Relaxed structures: P63/mmc Re(10-11) on Cm AlGa3N4(010) [wurtzite (11-20)]

4 cells of Re(10-11) on 1 of AlGa3N4(010), with [1-210] along [001]; the film is strained by +1.8% and −0.5% in the plane and −0.5% along its normal. The learned potential PET-MAD placed the film on the substrate, for up to three pairs of terminations. DFT then relaxed up to 6 Å on each side of the interface, with the rest of the substrate held and the rest of the film rigid, and the same atoms of each slab alone.

The interface (12 Al, 36 Ga, 48 N and 48 Re atoms), relaxed in r2SCAN+rVV10:
144
Lattice="5.4754 0 0 0.0009 10.2742 0 0 0 43.2" pbc="T T F"
N 0.877 0.645 6.626
N 2.756 3.216 6.734
N 0.904 5.853 6.668
N 2.712 8.364 6.682
Ga 1.083 2.449 6.891
Ga 2.538 5.029 6.875
Al 1.093 7.612 6.909
Ga 2.558 10.172 6.878
Ga 5.45 0.002 8.194
N 3.646 0.691 8.235
Al 3.665 2.589 8.227
N 5.436 3.203 8.245
Ga 5.462 5.155 8.195
N 3.65 5.781 8.236
Ga 3.67 7.72 8.206
N 0.036 8.324 8.259
N 0.9 0.633 9.815
N 2.783 3.173 9.833
Ga 2.731 5.136 9.846
N 0.909 5.814 9.82
N 2.714 8.336 9.828
Ga 2.737 0.014 9.852
Ga 0.919 2.582 9.852
Al 0.922 7.716 9.852
N 3.658 0.689 11.408
Al 3.653 2.587 11.408
N 5.441 3.205 11.408
Ga 0.01 5.158 11.408
N 3.652 5.774 11.408
Ga 3.652 7.718 11.408
N 0.042 8.312 11.408
Ga 0.001 10.273 11.408
Ga 2.747 0.021 12.989
N 0.914 0.637 12.989
Ga 0.914 2.581 12.989
N 2.779 3.175 12.989
Ga 2.738 5.136 12.989
N 0.921 5.827 12.989
Al 0.916 7.724 12.989
N 2.704 8.342 12.989
N 3.658 0.689 14.57
Al 3.653 2.587 14.57
N 5.441 3.205 14.57
Ga 0.01 5.158 14.57
N 3.652 5.774 14.57
Ga 3.652 7.718 14.57
N 0.042 8.312 14.57
Ga 0.001 10.273 14.57
Ga 2.747 0.021 16.151
N 0.914 0.637 16.151
Ga 0.914 2.581 16.151
N 2.779 3.175 16.151
Ga 2.738 5.136 16.151
N 0.921 5.827 16.151
Al 0.916 7.724 16.151
N 2.704 8.342 16.151
N 3.658 0.689 17.732
Al 3.653 2.587 17.732
N 5.441 3.205 17.732
Ga 0.01 5.158 17.732
N 3.652 5.774 17.732
Ga 3.652 7.718 17.732
N 0.042 8.312 17.732
Ga 0.001 10.273 17.732
Ga 2.755 0.022 19.326
N 0.921 0.631 19.313
Ga 0.916 2.572 19.309
N 2.777 3.171 19.307
Ga 2.731 5.131 19.292
N 0.922 5.823 19.299
Al 0.913 7.723 19.314
N 2.701 8.348 19.307
N 3.689 0.69 20.918
Al 3.667 2.586 20.881
N 5.452 3.197 20.892
Ga 5.471 5.145 20.86
N 3.65 5.782 20.852
Ga 3.641 7.722 20.884
N 0.022 8.304 20.894
Ga 0.025 10.255 20.901
N 2.763 3.196 22.43
Ga 2.709 5.135 22.394
N 0.927 5.828 22.407
N 2.649 8.385 22.431
Ga 2.82 0.059 22.527
N 0.958 0.615 22.455
Ga 0.921 2.544 22.48
Al 0.869 7.706 22.491
N 3.683 5.82 23.882
Al 3.611 2.729 24.037
N 5.436 3.222 23.992
Ga 0.062 5.153 23.988
Ga 3.502 7.865 24.049
N 5.433 8.271 24.047
Ga 0.5 10.105 24.168
N 3.421 0.834 24.268
Re 3.37 5.825 25.79
Re 2.052 0.994 25.882
Re 4.697 0.995 25.978
Re 0.638 3.238 26.009
Re 0.864 6.242 26.119
Re 4.881 8.435 26.231
Re 2.16 8.415 26.321
Re 3.252 3.371 26.529
Re 0.668 10.034 27.892
Re 4.796 4.943 27.982
Re 3.397 10.109 27.986
Re 1.966 4.948 28.066
Re 4.811 2.184 28.321
Re 3.409 7.283 28.291
Re 2.028 2.107 28.403
Re 0.64 7.365 28.427
Re 0.677 3.807 30.144
Re 3.429 3.763 30.096
Re 2.038 8.944 30.102
Re 4.763 8.933 30.092
Re 0.66 1.007 30.435
Re 3.416 1.034 30.45
Re 4.768 6.151 30.437
Re 2.046 6.183 30.458
Re 2.037 2.616 32.188
Re 4.775 2.616 32.188
Re 0.669 7.753 32.188
Re 3.406 7.753 32.188
Re 0.669 4.973 32.533
Re 3.406 4.973 32.533
Re 2.038 10.111 32.533
Re 4.776 10.111 32.533
Re 0.669 1.492 34.317
Re 3.407 1.492 34.317
Re 2.038 6.629 34.317
Re 4.776 6.629 34.317
Re 2.038 3.865 34.659
Re 4.775 3.865 34.659
Re 0.669 9.002 34.659
Re 3.407 9.002 34.659
Re 2.041 0.333 36.327
Re 4.779 0.333 36.327
Re 0.673 5.47 36.327
Re 3.411 5.47 36.327
Re 0.672 2.648 36.603
Re 3.41 2.648 36.603
Re 2.041 7.785 36.603
Re 4.779 7.785 36.603

The slab of Cm AlGa3N4(010) [wurtzite (11-20)] alone (12 Al, 36 Ga and 48 N atoms), relaxed in r2SCAN+rVV10:
96
Lattice="5.4754 0 0 0.0009 10.2742 0 0 0 30.72" pbc="T T F"
N 0.877 0.645 6.627
N 2.756 3.216 6.735
N 0.904 5.853 6.669
N 2.712 8.364 6.682
Ga 1.083 2.449 6.891
Ga 2.538 5.029 6.876
Al 1.093 7.612 6.91
Ga 2.558 10.172 6.879
Ga 5.45 0.002 8.195
N 3.646 0.691 8.235
Al 3.665 2.589 8.227
N 5.436 3.203 8.245
Ga 5.462 5.155 8.195
N 3.65 5.781 8.237
Ga 3.67 7.72 8.206
N 0.036 8.324 8.26
N 0.9 0.633 9.816
N 2.783 3.173 9.834
Ga 2.731 5.136 9.846
N 0.909 5.814 9.821
N 2.714 8.336 9.828
Ga 2.737 0.014 9.852
Ga 0.919 2.582 9.853
Al 0.922 7.716 9.852
N 3.658 0.689 11.409
Al 3.653 2.587 11.409
N 5.441 3.205 11.409
Ga 0.01 5.158 11.409
N 3.652 5.774 11.409
Ga 3.652 7.718 11.409
N 0.042 8.312 11.409
Ga 0.001 10.273 11.409
Ga 2.747 0.021 12.99
N 0.914 0.637 12.99
Ga 0.914 2.581 12.99
N 2.779 3.175 12.99
Ga 2.738 5.136 12.99
N 0.921 5.827 12.99
Al 0.916 7.724 12.99
N 2.704 8.342 12.99
N 3.658 0.689 14.571
Al 3.653 2.587 14.571
N 5.441 3.205 14.571
Ga 0.01 5.158 14.571
N 3.652 5.774 14.571
Ga 3.652 7.718 14.571
N 0.042 8.312 14.571
Ga 0.001 10.273 14.571
Ga 2.747 0.021 16.151
N 0.914 0.637 16.151
Ga 0.914 2.581 16.151
N 2.779 3.175 16.151
Ga 2.738 5.136 16.151
N 0.921 5.827 16.151
Al 0.916 7.724 16.151
N 2.704 8.342 16.151
N 3.658 0.689 17.732
Al 3.653 2.587 17.732
N 5.441 3.205 17.732
Ga 0.01 5.158 17.732
N 3.652 5.774 17.732
Ga 3.652 7.718 17.732
N 0.042 8.312 17.732
Ga 0.001 10.273 17.732
Ga 2.748 0.023 19.316
N 0.915 0.641 19.31
Ga 0.914 2.584 19.312
N 2.774 3.181 19.304
Ga 2.739 5.139 19.318
N 0.922 5.825 19.312
Al 0.917 7.725 19.311
N 2.705 8.346 19.308
Ga 5.47 0.002 20.879
N 3.649 0.684 20.895
Al 3.659 2.587 20.866
N 5.451 3.205 20.888
Ga 0.001 5.156 20.877
N 3.64 5.775 20.902
Ga 3.658 7.721 20.874
N 0.045 8.316 20.88
Ga 2.728 0.028 22.526
N 0.914 0.654 22.483
Ga 0.933 2.591 22.512
N 2.775 3.193 22.456
Ga 2.719 5.147 22.527
N 0.916 5.835 22.485
Al 0.923 7.735 22.496
N 2.697 8.353 22.475
Al 3.833 2.485 23.818
Ga 3.808 7.595 23.844
Ga 5.304 5.049 23.857
Ga 5.284 10.175 23.855
N 5.454 3.236 24.036
N 0.008 8.359 23.984
N 3.645 0.726 24.051
N 3.619 5.788 24.096

The strained slab of P63/mmc Re(10-11) alone (48 Re atoms), relaxed in r2SCAN+rVV10:
48
Lattice="5.4754 0 0 0.0009 10.2742 0 0 0 24" pbc="T T F"
Re 4.87 0.761 6.651
Re 2.104 1.161 6.73
Re 3.386 5.899 6.651
Re 0.675 6.301 6.73
Re 0.654 3.273 6.993
Re 3.522 3.37 6.954
Re 2.126 8.414 6.994
Re 4.732 8.506 6.954
Re 2.043 4.912 8.696
Re 4.811 4.931 8.74
Re 0.736 10.05 8.697
Re 3.445 10.068 8.74
Re 2.085 2.121 9.028
Re 4.826 2.107 8.974
Re 3.428 7.244 8.975
Re 0.694 7.258 9.028
Re 0.694 3.773 10.817
Re 3.446 3.791 10.801
Re 2.086 8.911 10.818
Re 4.808 8.927 10.801
Re 0.71 0.988 11.131
Re 3.444 1.003 11.145
Re 2.069 6.125 11.131
Re 4.81 6.141 11.145
Re 2.074 2.59 12.884
Re 4.811 2.59 12.884
Re 0.705 7.727 12.884
Re 3.443 7.727 12.884
Re 0.705 4.947 13.229
Re 3.443 4.947 13.229
Re 2.075 10.085 13.229
Re 4.812 10.085 13.229
Re 0.705 1.466 15.013
Re 3.443 1.466 15.013
Re 2.075 6.603 15.013
Re 4.812 6.603 15.013
Re 2.074 3.839 15.355
Re 4.812 3.839 15.355
Re 0.706 8.976 15.355
Re 3.443 8.976 15.355
Re 2.078 0.307 17.023
Re 4.816 0.307 17.023
Re 0.709 5.444 17.023
Re 3.447 5.444 17.023
Re 0.708 2.622 17.299
Re 3.446 2.622 17.299
Re 2.078 7.759 17.299
Re 4.815 7.759 17.299
